Relaxed point defects in CaMgSi2O6 (P1)

Each is one defect in a periodic cell, named by the atoms that it adds and removes. Nearby atoms may have rearranged, and its site needn't be the most stable one. Unless it was free, the lattice is the bulk crystal's, which may come from another functional.

One interstitial He atom (Ca3HeMg3O18Si6), relaxed in r2SCAN with the lattice free:
31
Lattice="1.6045 -6.9145 -0.0086 -7.6561 -0.0159 -0.0093 -0.2117 3.5673 -6.8081" pbc="T T T"
He -7.287 1.091 -6.51
Si -4.482 1.658 -6.524
O -5.173 0.146 -6.373
O -5.741 2.703 -6.232
O -2.233 -1.396 -5.535
O -3.342 1.934 -5.437
O 1.106 -4.029 -5.064
Mg -0.495 -2.758 -5.128
O -4.87 -2.046 -5.128
Ca -1.321 0.764 -5.142
Si -5.672 -0.646 -5.005
Si -5.009 -3.645 -4.947
O 0.411 -0.872 -4.886
O -4.985 0.066 -3.729
O -4.182 -3.964 -3.593
Mg -2.397 -5.063 -3.419
Ca -3.183 -1.614 -3.428
O -1.343 -3.168 -3.306
O -2.267 0.643 -3.04
O -6.589 -2.719 -2.085
Si -0.519 -2.706 -1.988
O -5.997 -5.681 -1.711
Mg -5.022 -3.938 -1.713
O -0.931 -1.144 -1.652
Ca -5.971 -0.383 -1.718
Si -1.323 0.446 -1.745
O -3.054 -5.231 -1.366
O -4.023 -1.858 -1.3
O -1.13 -3.554 -0.706
O -0.651 -6.151 -0.425
Si -1.86 -4.993 -0.323
